Relaxed point defects in K2NbSbO6 (Fm-3m)

Each is one defect in a periodic cell, named by the atoms that it adds and removes. Nearby atoms may have rearranged, and its site needn't be the most stable one. Unless it was free, the lattice is the bulk crystal's, which may come from another functional.

One O vacancy (K12Nb6O35Sb6, charge -2), loosely relaxed in r2SCAN:
59
Lattice="7.9555 -3.9777 3.9777 7.9555 3.9777 -3.9777 3.9777 7.9555 3.9777" pbc="T T T"
O 8.582 3.98 -2.419
K 9.976 6.042 -1.95
K 5.946 1.997 -1.935
Sb 7.959 3.978 -0.063
O 11.975 9.943 -0.075
Sb 11.85 0.004 0.005
O 4.003 2.048 0.014
O 11.951 1.952 0.013
O 13.951 3.94 0.049
Nb 11.929 3.984 0.003
O 11.939 5.992 0.03
O 9.977 8.042 -0.007
Sb 11.925 7.967 -0.001
O 13.877 -0.008 0.109
O 7.94 1.86 0.114
O 10.026 3.948 0.123
O 8.039 6.077 0.094
O 5.826 4.044 0.172
K 9.94 -1.947 1.948
O 8.023 8.051 1.935
O 7.888 -0.067 2
O 11.909 0.025 1.974
K 5.933 1.99 1.988
K 9.92 1.972 1.993
K 13.935 1.99 2.03
O 3.908 3.983 2.029
O 7.971 3.955 1.999
O 11.983 3.961 2.019
O 15.928 3.954 1.958
K 5.995 5.943 1.969
K 9.929 5.968 1.995
K 13.913 5.969 1.99
O 15.932 7.947 2.023
O 11.896 7.982 1.97
K 13.943 9.861 2.024
O 4.029 0.005 2.059
O 7.958 -1.998 3.891
Nb 7.958 3.965 3.944
O 13.927 3.99 3.946
Nb 19.738 7.954 3.89
Sb 7.936 -0.011 3.972
O 9.878 -0.006 3.954
Nb 11.91 0.002 3.981
O 7.932 1.954 3.965
O 11.901 2.024 3.988
O 9.968 3.93 4.024
O 5.945 3.975 3.992
Sb 11.943 3.967 3.954
Nb 15.913 3.999 3.985
O 8.016 5.885 3.973
O 11.891 5.914 3.974
O 15.923 6.028 3.966
O 9.824 7.931 3.974
Nb 11.804 7.936 3.986
O 13.88 7.914 3.978
Sb 7.743 7.958 3.968
K 9.909 1.967 5.938
O 12.108 3.97 5.924
K 9.885 5.977 5.938

One O vacancy (K12Nb6O35Sb6, charge -1, atomic moments summing to 1 μB), loosely relaxed in r2SCAN:
59
Lattice="7.9555 -3.9777 3.9777 7.9555 3.9777 -3.9777 3.9777 7.9555 3.9777" pbc="T T T"
O 8.225 3.969 -2.091
K 5.941 1.978 -1.97
K 9.979 5.994 -1.973
O 9.992 8.013 -0.05
O 13.861 -0.001 0.046
O 7.931 1.949 0.013
O 11.934 1.954 0.014
O 4.047 2.053 0.006
O 13.96 3.919 0.038
O 5.96 4.031 -0.017
Sb 7.977 3.974 -0.023
O 9.983 3.951 0.049
Nb 11.942 3.976 0.006
O 8.023 5.992 -0.01
O 11.948 5.982 0.015
Sb 11.944 7.962 -0.006
O 12.013 9.957 -0.021
O 8.036 7.966 1.919
O 7.917 -0.032 1.992
O 11.912 0.013 1.963
K 5.956 1.985 1.985
K 9.932 1.98 1.992
K 13.925 1.998 2.006
O 4 3.993 2.001
O 7.978 3.956 1.99
O 11.958 3.974 2.023
O 15.94 3.961 1.954
K 5.999 5.94 1.96
K 9.936 5.96 1.989
K 13.914 5.96 1.987
O 15.915 7.938 2.017
O 11.899 7.965 1.969
K 13.933 9.903 2.012
O 4.047 -0.002 2.058
O 8.038 -2.016 3.946
Sb 7.962 -0.014 3.971
O 9.929 -0.001 3.955
Nb 11.936 0 3.966
O 7.948 1.951 3.966
O 11.945 2.015 3.988
O 9.971 3.927 4.023
O 5.958 3.971 3.993
Nb 7.963 3.965 3.972
Sb 11.945 3.97 3.982
O 13.934 3.986 3.954
Nb 15.919 3.982 3.972
O 8.022 5.892 3.977
O 11.894 5.94 3.981
O 15.918 6.001 3.966
Sb 7.768 7.95 3.975
O 9.845 7.943 3.976
Nb 11.819 7.945 3.973
O 13.874 7.932 3.972
Nb 19.724 7.95 3.961
Sb 15.823 7.953 3.976
K 9.936 1.973 5.944
K 9.907 5.968 5.949
K 13.924 5.987 5.934
O 12.089 3.971 5.965

One O vacancy (K26Nb13O77Sb13, charge +2), relaxed in r2SCAN:
129
Lattice="-3.9777 0 -11.9332 11.9332 -3.9777 0 0 -11.9332 -3.9777" pbc="T T T"
O -0.116 -11.935 -13.991
K 5.952 -13.907 -13.877
O 4.004 -11.931 -13.919
O 7.956 -11.949 -13.937
K -1.989 -9.915 -13.882
K 1.996 -9.939 -13.914
K 5.977 -9.932 -13.911
O -0.002 -7.96 -13.911
O 1.984 -11.927 -11.972
O 3.967 -13.907 -11.929
O 7.95 -13.939 -11.939
O -2.005 -11.934 -11.927
Nb -0.017 -11.935 -11.902
Sb 3.97 -11.93 -11.944
O 5.946 -11.931 -11.925
Nb 7.943 -11.93 -11.925
O -0.005 -9.942 -11.941
O 3.973 -9.948 -11.93
O 7.937 -9.932 -11.934
O -1.988 -7.952 -11.925
Sb -0.014 -7.964 -11.931
Nb 3.954 -7.953 -11.931
Sb 7.931 -7.952 -11.932
O 1.963 -7.946 -11.933
O 5.966 -7.896 -11.933
O -0.024 -5.97 -11.933
O 3.938 -5.935 -11.932
O 8.029 -5.925 -11.931
O -2.032 -3.979 -11.933
Nb -0.069 -4.006 -11.931
Sb 3.855 -3.971 -11.932
O 5.877 -3.982 -11.929
Nb 7.708 -3.98 -11.928
O 1.918 -3.918 -11.932
O -0.145 -1.916 -11.934
O 3.96 -11.928 -9.953
O -0.007 -7.96 -9.955
O 7.941 -7.941 -9.961
O 3.957 -3.974 -9.967
O 8.035 -3.977 -9.982
K 5.96 -13.926 -9.946
O -0.007 -11.935 -9.939
O 7.932 -11.939 -9.929
K -2.003 -9.944 -9.933
K 1.979 -9.937 -9.944
K 5.959 -9.936 -9.943
O 3.966 -7.954 -9.934
K -2.012 -5.975 -9.932
K 1.967 -5.97 -9.934
K 5.931 -5.99 -9.913
O -0.025 -3.97 -9.939
K -2.002 -2.018 -9.904
K 1.979 -1.989 -9.928
O 1.969 -11.933 -7.962
Nb 3.963 -11.929 -7.985
Sb 7.947 -11.935 -7.952
O 9.929 -11.936 -7.958
O 7.943 -9.956 -7.958
Nb -0.008 -7.954 -7.957
O 1.994 -7.957 -7.953
Sb 3.97 -7.955 -7.954
O 5.946 -7.955 -7.955
Nb 7.945 -7.959 -7.951
O -0.005 -5.958 -7.955
O 3.969 -5.974 -7.951
O 7.947 -5.949 -7.963
O -1.988 -3.978 -7.952
Sb -0.011 -3.978 -7.955
O 1.97 -3.976 -7.962
Nb 3.963 -3.978 -7.952
O 5.981 -3.976 -7.999
Sb 7.953 -3.978 -7.952
O -0.005 -1.995 -7.965
O 7.942 -13.915 -7.95
Sb -0.003 -11.936 -7.945
O 5.955 -11.934 -7.913
O -0.007 -9.967 -7.948
O 3.972 -9.939 -7.947
K 5.954 -13.924 -5.982
K 9.93 -13.909 -6.008
O 7.979 -11.936 -5.973
K 1.988 -9.916 -6
K 5.974 -9.938 -5.978
K 9.957 -9.939 -5.978
O 3.978 -7.964 -5.97
O 7.945 -7.957 -5.955
K 1.984 -5.964 -5.974
K 5.965 -5.967 -5.973
K 9.932 -5.971 -5.958
O -0.004 -3.97 -5.977
O 3.984 -3.978 -5.958
O 7.954 -3.98 -5.968
K 1.982 -1.994 -5.972
O 0.079 -11.934 -5.921
O 3.86 -11.933 -5.899
O 0.004 -7.971 -5.947
O 7.973 -13.943 -3.977
O 10.006 -11.993 -3.978
Sb 4.169 -11.934 -3.978
O 6.048 -11.943 -3.979
Nb 8.052 -11.933 -3.981
O 0.095 -9.988 -3.976
O 3.867 -10.014 -3.976
O 7.998 -9.947 -3.98
Sb 0.038 -7.961 -3.976
O 1.994 -7.955 -3.976
O 5.968 -8.011 -3.975
Sb 7.956 -7.963 -3.978
O 9.932 -7.954 -3.979
Nb 3.981 -7.93 -3.979
O -0.002 -5.981 -3.975
O 3.984 -5.964 -3.976
O 7.933 -5.984 -3.973
Nb -0.008 -3.983 -3.982
O 1.997 -3.985 -3.984
Sb 3.969 -3.97 -3.978
O 5.945 -3.981 -3.97
Nb 7.939 -3.981 -3.978
O -0.004 -1.972 -3.969
O 3.971 -1.992 -3.973
O 9.958 -3.984 -3.932
O 7.943 -7.96 -1.999
K 1.969 -5.972 -1.991
K 5.948 -5.971 -1.992
K 9.907 -5.993 -2.017
O -0.01 -3.962 -1.972
O 3.952 -3.974 -1.997
O 7.936 -3.977 -1.962
K 1.976 -2.018 -2.029

One O vacancy (K26Nb13O77Sb13), loosely relaxed in r2SCAN:
129
Lattice="-3.9777 0 -11.9332 11.9332 -3.9777 0 0 -11.9332 -3.9777" pbc="T T T"
K 5.937 -13.892 -13.915
O 7.951 -11.95 -13.943
O 3.948 -11.93 -13.921
K 5.956 -9.951 -13.938
K -1.969 -9.921 -13.905
K 1.965 -9.941 -13.931
O -0.005 -7.941 -13.91
O 0.05 -11.932 -13.847
O 3.977 -13.915 -11.955
O 7.95 -13.941 -11.95
O 5.952 -11.936 -11.955
O 3.99 -9.943 -11.95
O -2.004 -11.932 -11.929
Nb 0.008 -11.934 -11.925
O 2.005 -11.928 -11.904
Sb 3.973 -11.93 -11.943
Nb 7.951 -11.934 -11.937
O -0.002 -9.927 -11.911
O 7.94 -9.938 -11.941
O -1.99 -7.967 -11.937
Sb -0.008 -7.961 -11.932
O 1.98 -7.954 -11.931
Nb 3.964 -7.958 -11.941
Sb 7.95 -7.958 -11.937
O 5.985 -7.915 -11.937
O -0.023 -6.007 -11.922
O 3.992 -5.945 -11.942
O 8.025 -5.936 -11.935
O -2.023 -3.987 -11.936
Nb -0.036 -3.988 -11.936
O 1.956 -4.03 -11.933
Sb 3.882 -3.981 -11.937
O 5.915 -3.971 -11.937
Nb 7.773 -3.976 -11.934
O 0.039 -2.066 -11.929
K 5.963 -13.923 -9.959
O 3.986 -11.93 -9.987
K 5.962 -9.94 -9.955
O 7.953 -7.943 -9.963
O 3.979 -3.978 -9.975
O 8.035 -3.979 -9.979
O -0.011 -11.932 -9.904
O 7.961 -11.939 -9.945
K -1.987 -9.951 -9.937
K 1.988 -9.946 -9.942
O -0.009 -7.963 -9.945
O 3.976 -7.946 -9.943
K -1.999 -5.974 -9.943
K 1.973 -5.974 -9.943
K 5.949 -5.986 -9.928
O -0.02 -4.002 -9.922
K -1.973 -2.01 -9.918
K 1.954 -1.986 -9.946
O 7.958 -13.91 -7.958
O 1.978 -11.932 -7.954
Nb 3.984 -11.928 -7.969
O 5.987 -11.932 -8.005
Sb 7.947 -11.932 -7.964
O 9.924 -11.931 -7.953
O 7.952 -9.952 -7.965
O 3.976 -9.922 -7.984
Nb -0.004 -7.955 -7.956
Sb 3.974 -7.951 -7.963
Nb 7.951 -7.959 -7.954
O 1.994 -7.95 -7.961
O 5.955 -7.949 -7.964
O 3.977 -5.972 -7.974
O 7.957 -5.95 -7.97
Sb -0.006 -3.982 -7.951
O 1.978 -3.983 -7.96
Nb 3.97 -3.974 -7.96
O 5.992 -3.979 -8.001
Sb 7.964 -3.977 -7.957
Sb 0.007 -11.931 -7.949
O -0.002 -9.955 -7.925
O -0.007 -5.96 -7.937
O -1.986 -3.981 -7.95
O -0.003 -2.01 -7.931
K 5.934 -13.918 -5.97
K 9.91 -13.89 -5.979
O 4.041 -11.935 -6.047
O 7.924 -11.931 -5.982
K 9.928 -9.957 -5.959
K 2.008 -9.917 -5.99
K 5.944 -9.941 -5.971
O 7.952 -7.951 -5.962
O 3.972 -7.931 -5.993
K 1.985 -5.967 -5.968
K 5.964 -5.96 -5.974
K 9.947 -5.959 -5.962
O -0.007 -3.981 -5.973
O 3.991 -3.974 -5.976
O 7.959 -3.976 -5.974
K 1.989 -1.982 -5.969
O 0.082 -11.933 -5.932
O -0.009 -7.967 -5.949
O 7.924 -13.945 -3.982
O 9.936 -11.974 -3.98
Sb 3.821 -11.932 -3.982
O 5.885 -11.938 -3.98
Nb 7.867 -11.93 -3.984
O 0.068 -9.977 -3.979
O 4.034 -9.866 -3.987
O 7.933 -9.938 -3.985
Sb -0.016 -7.955 -3.98
Sb 7.946 -7.951 -3.983
O 9.923 -7.958 -3.983
O 1.962 -7.949 -3.983
Nb 3.974 -7.946 -3.983
O 5.984 -7.909 -3.984
O -0.018 -5.975 -3.972
O 7.967 -5.969 -3.98
O 3.97 -5.927 -3.996
Nb -0.004 -3.979 -3.982
O 1.989 -3.972 -3.992
Sb 3.974 -3.973 -3.986
O 5.961 -3.971 -3.976
Nb 7.949 -3.975 -3.979
O -0.007 -1.976 -3.954
O 3.975 -2.007 -4.009
O 9.964 -3.972 -3.921
O 7.953 -7.951 -2.005
K 1.98 -5.974 -1.999
K 5.945 -5.97 -1.996
K 9.927 -5.987 -2.013
O -0.006 -3.967 -1.975
O 3.957 -3.993 -2.008
O 7.952 -3.975 -1.967
K 2.006 -2.009 -2.02

One O vacancy (K26Nb13O77Sb13, charge +1, atomic moments summing to 0.7 μB), relaxed in r2SCAN:
129
Lattice="-3.9777 0 -11.9332 11.9332 -3.9777 0 0 -11.9332 -3.9777" pbc="T T T"
K 5.949 -13.898 -13.899
O 7.955 -11.95 -13.941
O -0.006 -11.934 -13.907
O 3.975 -11.932 -13.92
K -1.969 -9.923 -13.899
K 1.983 -9.938 -13.922
K 5.97 -9.943 -13.926
O -0.001 -7.949 -13.91
O 3.977 -13.912 -11.944
O 7.956 -13.941 -11.947
O -2.001 -11.933 -11.927
Nb 0.001 -11.935 -11.913
O 2 -11.929 -11.934
Sb 3.977 -11.931 -11.943
O 5.954 -11.933 -11.942
Nb 7.952 -11.934 -11.932
O 0 -9.934 -11.923
O 3.984 -9.947 -11.941
O 7.945 -9.934 -11.938
O -1.985 -7.961 -11.933
Sb -0.006 -7.962 -11.931
O 1.976 -7.951 -11.932
Nb 3.966 -7.955 -11.936
Sb 7.945 -7.955 -11.935
O 5.981 -7.907 -11.936
O -0.017 -5.989 -11.928
O 3.973 -5.939 -11.937
O 8.032 -5.93 -11.934
O -2.025 -3.982 -11.935
Nb -0.046 -3.998 -11.933
O 1.947 -3.982 -11.933
Sb 3.879 -3.977 -11.934
O 5.902 -3.976 -11.933
Nb 7.745 -3.978 -11.93
O -0.022 -2.005 -11.932
K 5.967 -13.925 -9.954
O 3.977 -11.929 -9.97
K 5.965 -9.937 -9.95
O 7.952 -7.941 -9.964
O 3.974 -3.976 -9.974
O 8.04 -3.977 -9.981
O -0.003 -11.934 -9.919
O 7.952 -11.938 -9.938
K -1.99 -9.947 -9.934
K 1.989 -9.94 -9.943
O -0.003 -7.961 -9.95
O 3.977 -7.949 -9.94
K -1.999 -5.975 -9.937
K 1.976 -5.974 -9.936
K 5.948 -5.987 -9.922
O -0.017 -3.989 -9.93
K -1.978 -2.009 -9.916
K 1.97 -1.988 -9.938
O 7.954 -13.914 -7.953
O 1.977 -11.933 -7.958
Nb 3.979 -11.929 -7.977
O 5.977 -11.932 -7.964
Sb 7.952 -11.934 -7.959
O 9.93 -11.935 -7.954
O 7.952 -9.954 -7.961
O 3.978 -9.929 -7.967
Nb -0.002 -7.956 -7.955
O 1.998 -7.955 -7.955
Sb 3.977 -7.952 -7.959
O 5.956 -7.952 -7.961
Nb 7.954 -7.958 -7.954
O 3.98 -5.972 -7.965
O 7.958 -5.948 -7.969
O -1.982 -3.979 -7.952
Sb -0.004 -3.98 -7.954
O 1.979 -3.98 -7.959
Nb 3.972 -3.977 -7.957
O 5.992 -3.977 -8.001
Sb 7.964 -3.978 -7.955
Sb 0.008 -11.934 -7.946
O 0.002 -9.963 -7.935
O -0.001 -5.96 -7.945
O 0 -2.003 -7.944
K 5.946 -13.921 -5.976
K 9.924 -13.898 -5.991
O 3.976 -11.933 -5.984
O 7.951 -11.935 -5.977
K 2.007 -9.923 -5.987
K 5.961 -9.939 -5.975
K 9.946 -9.949 -5.968
O 7.954 -7.954 -5.959
O 3.978 -7.947 -5.982
K 1.99 -5.966 -5.971
K 5.969 -5.964 -5.976
K 9.946 -5.966 -5.959
O 0 -3.977 -5.975
O 3.99 -3.977 -5.967
O 7.961 -3.978 -5.973
K 1.991 -1.989 -5.97
O 0.084 -11.934 -5.926
O 0.001 -7.971 -5.946
O 7.948 -13.947 -3.981
O 9.968 -11.98 -3.979
Sb 4 -11.934 -3.979
O 5.955 -11.939 -3.979
Nb 7.961 -11.932 -3.983
O 0.083 -9.982 -3.976
O 3.977 -9.929 -3.98
O 7.961 -9.941 -3.982
Sb 0.01 -7.958 -3.977
O 1.978 -7.952 -3.98
O 5.98 -7.954 -3.981
Sb 7.955 -7.955 -3.98
O 9.932 -7.958 -3.98
Nb 3.98 -7.938 -3.98
O -0.006 -5.979 -3.974
O 7.956 -5.975 -3.977
O 3.979 -5.945 -3.986
Nb -0.001 -3.979 -3.982
O 1.997 -3.977 -3.985
Sb 3.977 -3.973 -3.981
O 5.958 -3.977 -3.977
Nb 7.95 -3.978 -3.978
O 0 -1.973 -3.96
O 3.977 -2 -3.993
O 9.966 -3.978 -3.927
O 7.953 -7.955 -2.001
K 1.98 -5.973 -1.995
K 5.953 -5.972 -1.995
K 9.924 -5.99 -2.016
O -0.003 -3.964 -1.973
O 3.96 -3.985 -2.003
O 7.951 -3.976 -1.962
K 2.002 -2.009 -2.018

One O vacancy (K12Nb6O35Sb6, charge +2), loosely relaxed in HSE06:
59
Lattice="7.9555 -3.9777 3.9777 7.9555 3.9777 -3.9777 3.9777 7.9555 3.9777" pbc="T T T"
O 8.024 3.977 -2.029
K 9.952 5.992 -1.959
O 3.878 1.92 -0.003
O 7.979 2 -0.009
O 11.939 1.968 -0.004
O 5.976 3.947 -0.033
O 13.936 3.937 -0.035
Sb 7.963 3.972 -0.001
O 9.946 3.975 0.001
Nb 11.92 3.977 0.027
O 7.961 5.956 -0.004
O 11.944 5.963 -0.009
O 9.953 7.984 0.026
Sb 11.941 7.952 0.001
O 12.001 9.98 -0.004
O 3.881 -0.001 1.916
O 7.981 -0.008 1.995
O 11.933 -0.004 1.974
K 5.977 1.996 1.996
K 9.942 2.004 2.003
K 13.901 2.011 2.014
O 3.984 3.978 1.995
O 7.966 3.983 1.989
O 11.936 3.97 1.992
O 15.905 3.97 1.976
K 5.975 5.932 1.959
K 13.92 5.949 1.97
K 9.954 5.956 1.977
O 11.956 7.961 1.974
O 15.918 7.956 2.006
K 9.933 9.924 2.006
K 13.931 9.932 1.997
O 7.859 7.955 2.053
O 8.025 -2.035 3.979
Sb 7.958 -0.015 3.962
O 9.939 0.002 3.981
Nb 11.92 0.024 3.977
O 7.958 1.982 3.981
O 11.928 1.997 3.982
Nb 7.942 3.947 3.974
O 5.968 3.974 3.977
O 9.959 4.009 4.014
Sb 11.936 3.989 3.989
O 13.917 3.971 3.973
Nb 15.898 3.974 3.951
O 7.859 6.037 3.974
O 11.958 5.956 3.981
O 15.911 5.978 3.978
O 17.839 7.946 3.984
Nb 19.658 7.948 3.981
Sb 8.154 7.953 3.976
O 10.024 7.958 3.973
Nb 11.995 7.957 3.972
O 13.924 7.953 3.975
Sb 15.843 7.954 3.976
K 9.924 1.96 5.941
K 9.929 5.982 5.948
O 12.002 3.973 6.008
K 13.927 5.975 5.954

One O vacancy (K12Nb6O35Sb6, charge +1, atomic moments summing to 0.7 μB), relaxed in HSE06:
59
Lattice="7.9555 -3.9777 3.9777 7.9555 3.9777 -3.9777 3.9777 7.9555 3.9777" pbc="T T T"
O 8.028 3.975 -2.03
K 9.967 5.984 -1.972
O 3.989 2.014 0.001
O 7.945 1.997 -0.014
O 11.928 1.961 0.006
O 13.941 3.926 0.004
O 5.994 3.992 -0.043
Sb 7.966 3.975 -0.003
O 9.94 3.965 0.001
Nb 11.93 3.977 0.017
O 7.977 5.954 -0.021
O 11.94 5.97 0.005
O 9.972 7.995 -0.018
Sb 11.944 7.955 -0.001
O 12.006 9.981 -0.002
O 3.979 -0.002 2.009
O 7.946 -0.016 1.995
O 11.931 0.006 1.965
K 5.967 1.992 1.994
K 9.936 1.996 1.998
K 13.903 2.014 2.014
O 3.999 3.994 1.998
O 7.962 3.969 1.981
O 11.934 3.977 2.008
O 15.92 3.96 1.962
K 5.99 5.946 1.967
K 9.945 5.957 1.982
K 13.914 5.953 1.978
O 7.966 7.95 1.959
O 15.906 7.946 2.013
O 11.923 7.966 1.976
K 9.919 9.924 2.006
K 13.93 9.932 1.997
O 8.031 -2.033 3.975
Sb 7.96 -0.012 3.969
O 9.944 -0.002 3.966
Nb 11.931 0.013 3.976
O 7.955 1.965 3.974
O 11.942 2.011 3.992
O 5.962 3.973 3.987
Nb 7.952 3.957 3.975
O 9.964 3.969 4.024
Sb 11.938 3.983 3.986
O 13.921 3.985 3.976
Nb 15.909 3.976 3.96
O 7.956 5.942 3.976
O 11.924 5.956 3.989
O 15.909 5.987 3.968
O 17.843 7.949 3.98
Sb 7.991 7.952 3.977
O 9.929 7.954 3.976
Nb 11.913 7.955 3.974
O 13.885 7.951 3.978
Sb 15.817 7.954 3.976
Nb 19.671 7.95 3.979
K 9.925 1.96 5.937
K 9.914 5.981 5.948
O 12.008 3.978 6.007
K 13.931 5.974 5.955

One O vacancy (K12Nb6O35Sb6), loosely relaxed in HSE06:
59
Lattice="7.9555 -3.9777 3.9777 7.9555 3.9777 -3.9777 3.9777 7.9555 3.9777" pbc="T T T"
O 8.029 3.972 -2.03
K 9.977 5.982 -1.979
O 6.013 4.032 -0.05
O 9.99 8.002 -0.059
O 7.919 1.996 -0.017
O 11.924 1.954 0.014
O 4.07 2.083 0.007
O 13.949 3.919 0.04
Nb 3.985 3.983 -0.003
Sb 7.968 3.977 -0.005
O 9.935 3.956 0
Nb 11.941 3.976 0.008
O 7.993 5.951 -0.035
O 11.939 5.977 0.017
Nb 7.964 7.955 -0.009
Sb 11.946 7.956 -0.003
O 12.007 9.982 0.002
O 15.937 3.95 1.947
O 8.048 7.943 1.89
O 7.919 -0.023 1.994
O 11.933 0.014 1.957
K 5.961 1.992 1.998
K 9.933 1.988 1.995
K 13.905 2.019 2.015
O 4.015 4.008 2
O 7.961 3.957 1.974
O 11.935 3.985 2.026
K 6 5.953 1.969
K 9.939 5.953 1.982
K 13.911 5.957 1.985
O 15.902 7.937 2.02
O 11.896 7.969 1.977
K 9.909 9.926 2.004
K 13.925 9.924 2.005
O 4.049 -0.001 2.079
O 8.031 -2.033 3.969
Sb 7.963 -0.011 3.972
O 9.948 -0.007 3.952
O 7.956 1.948 3.966
O 11.961 2.026 4.003
O 9.972 3.933 4.031
O 5.957 3.974 3.996
Nb 7.963 3.966 3.976
Sb 11.941 3.979 3.984
O 13.926 4 3.982
O 8.027 5.872 3.976
O 11.896 5.957 3.996
O 15.912 5.994 3.96
O 13.86 7.948 3.979
Sb 7.819 7.952 3.977
O 9.866 7.951 3.978
Nb 11.833 7.953 3.976
Sb 15.795 7.953 3.976
O 17.848 7.952 3.978
Nb 19.682 7.952 3.978
K 9.928 1.959 5.932
K 13.928 5.98 5.949
O 12.008 3.984 6.007
K 9.902 5.979 5.95

One O vacancy (K12Nb6O35Sb6, charge -1, atomic moments summing to 0.9 μB), loosely relaxed in HSE06:
59
Lattice="7.9555 -3.9777 3.9777 7.9555 3.9777 -3.9777 3.9777 7.9555 3.9777" pbc="T T T"
K 5.957 1.998 -1.991
K 9.948 1.975 -1.966
K 9.973 5.975 -1.967
O 8.065 3.963 -1.932
O 7.925 1.98 0.017
O 11.906 1.963 0.014
O 4.064 2.07 0.007
O 13.957 3.915 0.042
O 5.994 4.025 -0.014
Sb 7.964 3.975 0.002
O 9.951 3.962 0.049
Nb 11.939 3.968 0.01
O 7.993 5.961 -0.002
O 11.942 5.978 0.022
O 9.993 7.999 -0.049
Sb 11.948 7.96 -0.007
O 12.033 9.961 0.002
O 8.04 7.961 1.898
O 7.93 -0.037 1.992
O 11.907 0.002 1.968
K 5.961 1.983 1.998
K 9.935 1.978 1.994
K 13.933 1.977 1.992
O 15.954 3.949 1.951
O 4.001 4.003 1.999
O 7.949 3.954 1.971
O 11.954 3.982 2.024
K 5.988 5.959 1.962
K 9.939 5.964 1.985
K 13.92 5.956 1.978
O 15.879 7.936 1.999
O 11.907 7.977 1.978
O 4.047 -0.003 2.081
O 13.94 3.987 3.939
O 8.06 -2.018 3.972
Sb 7.971 -0.019 3.974
O 9.948 -0.004 3.959
Nb 11.943 0.005 3.968
O 7.958 1.94 3.963
O 11.958 2.011 3.964
O 9.957 3.927 3.98
O 5.957 3.961 3.982
Nb 7.967 3.965 3.979
Sb 11.942 3.974 3.977
Nb 15.915 3.976 3.965
O 8.022 5.873 3.972
O 11.904 5.965 3.954
O 15.893 5.983 3.95
O 9.866 7.947 3.978
O 13.884 7.948 3.974
Sb 15.854 7.949 3.974
Nb 19.766 7.949 3.978
Sb 7.834 7.957 3.972
Nb 11.86 7.95 3.974
O 17.812 7.953 3.971
K 9.952 1.989 5.95
O 12.036 3.989 5.91
K 13.928 5.972 5.936
K 9.931 5.949 5.961

One O vacancy (K12Nb6O35Sb6, charge -2), loosely relaxed in HSE06:
59
Lattice="7.9555 -3.9777 3.9777 7.9555 3.9777 -3.9777 3.9777 7.9555 3.9777" pbc="T T T"
O 8.58 3.977 -2.472
K 9.971 6.028 -1.96
K 5.956 2.001 -1.943
O 11.948 9.941 -0.09
Sb 11.839 0.006 0.01
O 11.949 1.952 0.019
O 4.008 2.062 0.009
Sb 7.976 3.983 -0.022
Nb 11.94 3.986 0.008
O 11.945 5.993 0.03
O 9.975 8.028 -0.012
Sb 11.923 7.967 -0.004
O 13.861 -0.005 0.102
O 7.938 1.838 0.114
O 13.958 3.943 0.053
O 10.05 3.956 0.126
O 8.028 6.093 0.095
O 5.813 4.054 0.161
O 8.032 8.055 1.921
K 9.942 -1.955 1.957
O 7.888 -0.07 1.996
O 11.904 0.026 1.976
K 5.935 1.993 1.994
K 9.926 1.968 1.997
K 13.937 1.995 2.037
O 3.903 3.979 2.026
O 7.976 3.951 2.01
O 11.988 3.966 2.026
O 15.926 3.953 1.955
K 5.991 5.952 1.975
K 9.937 5.972 1.996
K 13.914 5.971 1.991
O 15.925 7.946 2.029
O 11.895 7.978 1.971
K 13.941 9.878 2.016
O 4.053 0.006 2.079
O 7.937 -2.001 3.879
Nb 19.705 7.955 3.877
Sb 7.937 -0.017 3.971
O 9.874 -0.009 3.954
Nb 11.911 0.004 3.984
O 7.931 1.949 3.963
O 11.897 2.029 3.988
O 9.967 3.928 4.022
O 5.945 3.98 3.988
Nb 7.958 3.961 3.96
Sb 11.945 3.967 3.958
O 13.927 3.999 3.955
Nb 15.914 4.001 3.983
O 8.023 5.861 3.974
O 11.891 5.912 3.978
O 15.919 6.034 3.966
O 9.833 7.927 3.971
Nb 11.816 7.934 3.989
O 13.877 7.914 3.978
Sb 7.782 7.962 3.968
K 9.9 1.958 5.933
O 12.091 3.968 5.924
K 9.884 5.973 5.941
